Computed properties of Y2PdPtGa4Al8 (I4/mmm)

Y2PdPtGa4Al8 was derived from YPdGa2Al4 (P4/mmm; itself a constructed crystal) by replacing 50% of the Pd by Pt in an ordered pattern.

How was it computed?
r2SCAN: meta-GGA DFT (VASP), gave the structure
PBEsol: plane-wave DFT (GPAW), relaxed for itself
MACE-MPA-0: machine-learned potential, relaxed for itself

Computing times, on virtual CPUs of a shared Intel Xeon server
Method | k-points | One run
r2SCAN (VASP) | 6×6×6 | not given
r2SCAN (GPAW) | 6×6×6 | 5.6 min on 8 CPUs
PBEsol (GPAW) | 6×6×6 | 2.5 min on 6 CPUs
MGGAC (VASP) | 6×6×6 | not given
MACE-MPA-0 | n/a | under 1 s on 1 CPU
One run is the wall time to compute the 16-atom cell from scratch, at fixed geometry with those k-points, plus any analysis of its bands, orbitals and charges, which differs between methods.

The density of states is a broadened average over interpolated bands, and can be 20% or more from the value at the Fermi level itself. The k-mesh alone can make changes of about 3% in the density of states, so its trend here is hardly resolved.

What does the calculation predict?
Formation energy (eV/atom): r2SCAN gives −0.658, PBEsol gives −0.576, MACE-MPA-0 gives −0.582
Volume per atom (Å³): r2SCAN gives 18.10, PBEsol gives 18.11, MACE-MPA-0 gives 18.50
Bulk modulus (GPa): MACE-MPA-0 gives 93
Density of states within 0.4 eV of E_F (states/eV per atom): r2SCAN gives 0.21, PBEsol gives 0.24

It has no band gap in r2SCAN.

What is known of its stability?
At 0 K, MACE-MPA-0 finds it unstable, with imaginary vibration in a supercell of 64 atoms (down to 33i cm⁻¹).

Where are the atoms?
Tetragonal, I4/mmm (No. 139), with a = 5.898 Å, c = 16.651 Å
Al 16m (0.250, 0.250, 0.0858)
Ga 8g (0, 1/2, 0.1780)
Y 4e (0, 0, 0.2506)
Pt 2a (0, 0, 0)
Pd 2b (0, 0, 1/2)